Relaxed surfaces of RbWO7H3 (P-1)

Miller indices refer to the conventional cell with roughly a = 6.5 Å, b = 8.3 Å, c = 12.7 Å, alpha = 106.7°, beta = 92.9°, gamma = 104.7°. A slab's termination, or an adsorbate's site, needn't be the most stable one. Unless it was free, the lattice is the bulk crystal's, which may come from another functional.

A (01-1) slab (24 H, 56 O, 8 Rb and 8 W atoms), relaxed in r2SCAN:
96
Lattice="6.3843 0 0 2.5784 12.6499 0 0 0 29.2934" pbc="T T F"
O 2.155 0.953 7.973
O 2.502 6.277 7.999
Rb 6.231 4.052 8.305
O 4.912 1.565 8.364
H 5.939 9.152 8.403
H 4.695 8.25 8.474
O 2.116 2.299 8.566
O 4.993 9.171 8.585
O 3.741 6.501 8.768
Rb 2.873 11.469 8.951
W 3.531 1.172 9.315
O 1.992 8.74 9.269
O 6.273 11.886 9.363
O 6.645 6.613 9.467
W 2.142 7.096 9.712
H 2.851 4.097 10.271
O 2.14 4.771 10.322
H 5.203 9.233 10.361
O 6.88 12.513 10.553
O 1.663 0.663 10.699
H 1.053 1.433 10.694
O 3.743 2.578 10.678
O 6.405 2.811 10.938
O 6.934 6.832 10.898
H 1.555 4.431 11.016
H 5.708 5.584 11.235
H 6.019 8.233 11.225
O 4.897 5.048 11.277
O 3.207 7.272 11.326
O 5.456 9.036 11.29
H 4.184 5.705 11.414
O 2.942 10.013 11.432
H 1.815 0.505 11.654
W 4.879 2.895 12.197
O 6.813 3.342 12.255
O 3.628 10.59 12.603
W 3.609 8.655 12.67
O 4.945 1.323 12.882
Rb 6.914 11.028 12.98
O 3.334 3.687 13.09
H 1.339 1.844 13.29
O 4.914 7.378 13.418
O 1.714 0.965 13.467
O 2.224 8.416 13.679
O 4.593 3.935 13.82
Rb 1.2 5.706 13.793
H 1.031 0.511 13.983
O 5.045 8.739 13.977
H 3.924 6.782 15.311
O 2.488 11.204 15.316
Rb 3.755 1.587 15.5
O 6.746 3.358 15.473
O 5.309 11.527 15.615
O 3.241 6.328 15.826
O 2.619 12.565 15.875
H 3.616 5.449 16.004
O 1.621 3.606 16.203
Rb 7.003 8.915 16.314
O 6.394 5.97 16.411
W 3.924 11.288 16.623
O 3.905 9.353 16.691
O 4.526 3.951 17.039
W 6.46 4.398 17.096
H 3.14 6.788 17.64
H 0.77 1.588 17.879
O 4.591 9.93 17.861
O 1.748 0.021 17.967
O 6.442 2.246 18.016
O 8.462 10.907 18.003
H 5.631 1.709 18.058
H 7.898 11.71 18.068
H 3.4 2.862 18.278
O 4.405 0.461 18.396
O 4.934 4.482 18.355
O 1.212 4.715 18.615
H 3.902 5.86 18.599
O 3.292 6.631 18.594
O 7.038 7.43 18.74
H 2.33 10.71 18.933
O 2.815 2.522 18.971
H 2.104 3.196 19.023
W 2.812 0.197 19.581
O 4.694 0.68 19.826
O 7.645 8.057 19.93
W 1.424 6.121 19.979
O 5.541 11.203 20.025
Rb 4.661 8.474 20.343
O 1.213 0.792 20.525
O 2.838 4.995 20.727
O 2.541 10.773 20.708
H 2.838 11.693 20.82
O 6.428 5.728 20.929
H 7.978 10.791 20.891
Rb 5.108 3.241 20.989
O 2.452 1.016 21.294
O 2.8 6.34 21.321

A (01-1) slab (24 H, 56 O, 8 Rb and 8 W atoms), relaxed in r2SCAN:
96
Lattice="6.3843 0 0 2.5784 12.6499 0 0 0 32.9023" pbc="T T F"
O 3.412 3.933 8.505
H 3.012 4.764 8.805
H 2.91 3.259 8.986
O 2.502 6.258 9.771
O 1.914 0.975 9.915
Rb 5.839 4.094 9.98
O 4.691 1.435 10.26
O 1.944 2.342 10.46
O 3.712 6.395 10.605
Rb 2.51 11.609 10.803
O 2.084 8.75 11.003
W 3.309 1.154 11.246
O 6.649 6.633 11.196
O 5.952 11.852 11.326
W 2.135 7.109 11.471
H 2.788 4.146 12.188
O 2.08 4.82 12.197
H 5.335 9.67 12.277
H 1.282 4.323 12.431
O 3.658 2.591 12.535
O 6.609 12.477 12.492
O 1.456 0.746 12.631
H 0.886 1.549 12.645
O 6.872 6.943 12.618
O 6.36 2.965 12.837
H 6.001 8.337 12.82
H 5.622 5.628 13.032
O 3.177 7.315 13.117
O 5.479 9.141 13.07
O 4.813 5.112 13.195
O 2.916 10.061 13.167
H 4.115 5.796 13.296
H 1.621 0.556 13.579
W 4.787 2.918 14.074
O 6.694 3.355 14.221
O 3.59 10.654 14.339
W 3.574 8.718 14.425
O 4.86 1.323 14.697
Rb 6.933 11.058 14.894
O 3.241 3.675 14.97
O 4.894 7.465 15.184
H 1.31 1.865 15.283
O 1.651 0.964 15.399
O 2.191 8.49 15.435
Rb 1.21 5.764 15.455
O 4.49 3.904 15.724
O 4.995 8.825 15.75
H 0.992 0.529 15.962
H 3.963 6.764 16.94
O 6.849 3.39 17.178
O 2.538 11.118 17.152
Rb 3.745 1.529 17.447
O 3.303 6.33 17.503
O 5.342 11.453 17.467
H 3.645 5.428 17.619
O 2.639 12.478 17.718
O 1.713 3.618 17.932
Rb 6.985 8.885 18.008
O 6.479 5.97 18.205
W 3.96 11.226 18.477
O 3.944 9.289 18.563
O 4.645 3.938 18.681
W 6.552 4.375 18.828
H 3.334 6.738 19.323
H 0.84 1.498 19.607
O 6.526 2.181 19.707
O 4.617 9.882 19.735
O 8.439 10.802 19.833
O 4.356 12.628 19.785
H 5.717 1.665 19.87
O 4.979 4.328 20.065
H 7.916 11.606 20.082
O 4.467 0.351 20.284
H 4.069 5.744 20.257
O 3.499 6.548 20.271
O 1.297 4.702 20.368
O 7.308 7.466 20.41
H 3.673 2.97 20.472
H 2.199 10.273 20.626
O 2.875 2.473 20.705
H 2.166 3.148 20.714
W 2.82 0.184 21.431
O 7.966 8.091 21.576
O 4.69 0.66 21.707
W 1.646 6.139 21.656
O 5.45 11.193 21.899
Rb 5.023 8.334 22.099
O 1.243 0.898 22.297
O 3.011 4.951 22.442
O 6.648 5.859 22.642
Rb 5.5 3.199 22.922
O 3.041 6.318 22.987
O 2.453 1.036 23.131
H 2.045 4.034 23.916
H 1.943 2.529 24.098
O 1.543 3.36 24.397

A (101) slab (24 H, 56 O, 8 Rb and 8 W atoms), relaxed in r2SCAN:
96
Lattice="8.0192 0 0 -1.5545 14.091 0 0 0 26.5533" pbc="T T F"
H 6.197 2.528 7.915
H 6.884 7.604 7.856
O -0.032 4.427 8.307
H 1.338 5.936 8.321
O 4.499 7.424 8.346
H 2.43 7.056 8.51
O 5.704 2.919 8.643
O -0.846 7.977 8.696
O 1.598 6.698 8.862
H 0.051 7.601 8.864
H 5.066 2.251 8.962
O 0.441 3.21 9.002
O 4.532 8.719 9.045
Rb 6.622 10.814 9.316
O 3.591 1.304 9.473
O 5.916 5.57 9.6
O 4.391 0.081 9.692
O 0.067 13.317 9.851
W 7.155 4.202 10.054
W 5.29 7.319 10.139
O 1.284 10.775 10.089
Rb 2.939 4.178 10.374
O 1.953 9.498 10.384
O 4.076 11.412 10.537
W 2.768 0.098 10.785
O 0.195 5.06 11.092
O 3.97 6.827 11.133
O 6.927 2.627 11.222
O 6.087 8.704 11.249
O 1.619 1.576 11.349
O 5.753 3.519 11.301
O 6.773 7.408 11.411
W 2.676 10.948 11.429
Rb 5.378 13.919 11.36
H 4.745 2.093 11.725
O 1.994 12.743 11.82
O 4.332 1.31 12.125
O 1.698 0.525 12.377
Rb 1.384 7.364 12.539
H -0.101 10.606 12.492
O 3.447 9.614 12.626
O 0.788 10.293 12.748
O 6.331 11.572 12.79
H -0.049 2.975 12.884
H 5.67 4.25 12.885
H 5.462 11.167 12.938
H 4.236 1.542 13.075
O 3.136 3.927 13.278
O 3.412 10.94 13.275
H 2.312 13.325 13.478
H 1.086 3.7 13.616
H 0.878 10.617 13.668
H 6.597 11.892 13.67
O 0.217 3.295 13.764
O 5.76 4.574 13.805
O 3.101 5.253 13.927
Rb 5.164 7.503 14.014
H 6.649 4.261 14.062
O 6.405 0.251 14.176
O 2.216 13.557 14.428
O 4.554 2.124 14.733
H 1.803 12.774 14.828
W 3.872 3.919 15.124
O -0.225 7.459 15.143
Rb 1.17 0.948 15.193
O 4.929 13.291 15.204
O 0.461 6.163 15.305
O 0.795 11.348 15.252
O -0.379 12.239 15.331
O 2.578 8.04 15.42
O 6.353 9.807 15.461
W 5.334 0.678 15.768
O 2.472 3.455 16.016
O 4.595 5.369 16.169
Rb 3.609 10.689 16.18
W 1.258 7.548 16.415
O 5.264 4.092 16.464
W -0.607 10.665 16.499
O 6.481 1.55 16.703
O 3.711 0.695 16.861
O 0.632 9.297 16.953
O 2.957 13.562 17.08
Rb -0.073 4.053 17.237
O 2.016 6.148 17.508
O 6.107 11.657 17.552
H 1.482 12.616 17.592
H 6.497 7.266 17.689
O 4.95 8.169 17.691
O -0.625 6.89 17.857
O 0.844 11.948 17.91
H 4.118 7.811 18.043
O 2.049 7.443 18.207
H 5.21 8.931 18.232
O 6.58 10.44 18.246
H 0.351 12.339 18.638
H -0.336 7.263 18.698

A (10-1) slab (24 H, 56 O, 8 Rb and 8 W atoms), relaxed in r2SCAN:
96
Lattice="8.0192 0 0 3.274 12.7979 0 0 0 28.5507" pbc="T T F"
H 7.488 9.79 7.889
O 5.041 10.305 8.017
O 4.76 4.083 8.344
O 4.906 8.946 8.569
H 5.574 6.403 8.8
H 2.857 8.775 8.837
O 7.635 9.83 8.839
H 8.373 9.217 9.036
H 2.216 7.456 9.233
O 10.065 8.413 9.232
O 5.697 3.468 9.293
O 2.929 5.705 9.551
O 5.763 6.202 9.724
O 6.189 12.073 9.704
W 5.481 10.28 9.888
W 4.177 4.31 10.16
H 5.745 7.07 10.178
O 3.049 3.04 10.39
Rb 8.33 4.46 10.356
O 3.975 10.658 10.65
O 6.686 11.418 10.93
O 3.227 5.815 10.995
O 6.04 8.74 10.97
Rb 9.366 12.169 11.161
O 8.069 7.041 11.541
O 5.245 4.183 11.812
Rb 1.831 0.849 12.035
O 7.244 2.251 12.011
Rb 2.916 8.455 12.146
O 4.498 1.584 12.243
H 5.632 5.797 12.355
O 8.246 9.752 12.359
W 7.149 8.442 12.52
O 5.63 6.676 12.799
W 5.888 2.752 12.962
O 8.413 7.032 12.977
O 1.524 4.052 13.134
H 1.853 4.961 13.239
O 5.176 0.999 13.417
O 5.656 9.214 13.603
H 8.727 4.04 13.659
H 5.202 6.502 13.654
H 3.125 3.328 13.819
O 11.049 12.276 13.806
H 5.616 10.858 13.954
O 6.653 4.163 14.112
O 2.952 6.446 14.123
O 4.002 3.326 14.254
O 5.696 11.778 14.296
O 6.746 8.658 14.428
O 3.045 10.941 14.439
H 4.082 4.247 14.597
O 6.668 2.828 14.745
H 6.573 11.776 14.732
O 4.041 5.89 14.948
H 4.496 8.602 14.897
H 8.99 11.064 14.892
O 1.248 1.308 15.133
H 7.845 10.144 15.312
O 8.173 11.053 15.416
O 9.304 8.072 15.573
W 3.81 12.352 15.588
O 4.068 8.429 15.752
W 2.548 6.663 16.031
O 1.452 5.353 16.192
H 4.066 9.308 16.195
O 1.926 0.722 16.307
Rb 6.782 6.65 16.404
O 7.199 0.055 16.54
Rb 4.592 1.457 16.516
O 4.453 10.921 16.739
O 9.648 8.064 17.01
Rb 8.351 2.935 17.39
O 3.012 3.687 17.62
O 3.658 6.365 17.581
O 6.471 9.289 17.556
O 5.722 4.446 17.9
Rb 9.387 10.645 18.195
O 6.649 12.065 18.161
H 3.952 8.035 18.373
W 5.521 10.795 18.391
W 4.217 4.824 18.663
O 3.509 3.032 18.847
O 3.935 8.903 18.826
O 6.769 9.399 19
O 7.652 6.691 19.319
H 7.482 7.649 19.318
O 4.001 11.637 19.258
H 9.344 5.887 19.514
O 2.062 5.275 19.712
H 6.841 6.33 19.714
H 4.124 8.702 19.75
O 4.792 6.159 19.981
O 4.938 11.021 20.207
O 4.656 4.8 20.534
H 2.21 5.315 20.661

A (010) slab (24 H, 56 O, 8 Rb and 8 W atoms), relaxed in r2SCAN:
96
Lattice="6.3843 0 0 0.5745 12.3511 0 0 0 30.6615" pbc="T T F"
O 6.477 10.415 8.007
H 1.01 5.855 8.401
O 0.477 7.656 8.432
H 2.988 11.456 8.507
O 1.414 5.006 8.645
O 0.321 0.351 8.996
O 1.691 8.247 9.028
W 6.502 9.346 9.318
O 3.376 11.774 9.33
H 0.919 4.746 9.435
O 4.619 8.83 9.351
O 1.04 1.505 9.575
Rb 4.343 1.936 9.651
H 3.943 11.04 9.691
Rb 3.666 6.246 9.931
O 4.851 9.88 10.357
O 1.15 10.451 10.571
W 1.59 12.348 10.782
O 6.308 4.884 11.181
O 6.445 7.892 11.24
O 2.646 3.93 11.421
H 3.636 9.097 11.457
H 2.113 9.311 11.538
O 6.224 3.458 11.55
H 0.773 7.318 11.585
O 2.515 0.818 11.714
H 5.655 7.598 11.721
O 6.05 0.444 11.769
O 2.828 8.706 11.84
O 2.94 11.753 12.103
W 1.325 4.328 12.463
O 1.736 6.239 12.663
O 4.405 6.775 12.817
Rb 5.633 10.547 13.297
H 5.323 5.497 13.442
Rb 4.441 2.225 13.619
O 1.4 2.83 13.686
O 4.682 7.89 13.741
W 2.784 7.407 13.808
O 5.911 4.843 13.884
H 1.98 12.229 13.937
O 1.209 8.506 14.081
O 2.106 4.01 14.221
O 2.436 9.147 14.596
O 1.317 12.171 14.643
H 6.079 5.243 14.764
O 2.833 6.45 15.228
H 1.675 11.508 15.256
H 5.656 7.258 15.405
O 4.498 12.316 15.433
H 0.678 1.172 15.897
O 6.014 6.595 16.018
O 4.895 9.619 16.066
O 4.651 2.405 16.441
O 6.122 10.26 16.581
H 5.351 6.537 16.724
O 0.846 1.572 16.778
O 2.649 10.876 16.92
W 4.548 11.359 16.854
O 5.357 3.585 16.976
Rb 2.316 4.189 17.043
H 1.434 0.918 17.22
Rb 1.699 8.219 17.365
O 2.927 11.991 17.845
O 5.021 0.176 17.999
W 5.432 2.087 18.199
O 4.391 7.013 18.559
O 4.503 10.06 18.822
O 4.242 5.596 18.947
O 0.706 5.971 18.893
H 1.676 11.168 18.941
O 0.533 2.956 19.111
H 5.218 9.455 19.123
H 6.558 11.448 19.076
O 4.111 2.484 19.24
H 3.695 9.669 19.204
O 0.887 10.874 19.421
O 0.448 1.531 19.481
W 5.741 6.418 19.879
O 6.181 8.315 20.091
O 2.48 8.886 20.305
Rb 3.09 0.169 20.73
Rb 2.414 4.478 21.01
H 3.388 7.726 20.971
O 5.717 4.91 21.086
H 5.837 1.669 21.227
O 3.956 6.992 21.331
W 0.83 9.42 21.343
O 2.713 9.936 21.31
O 5.64 10.518 21.634
O 6.435 6.064 21.665
O 5.342 1.409 22.017
H 4.344 7.31 22.154
O 6.855 11.11 22.23
H 5.746 0.56 22.26
O 0.855 8.351 22.654
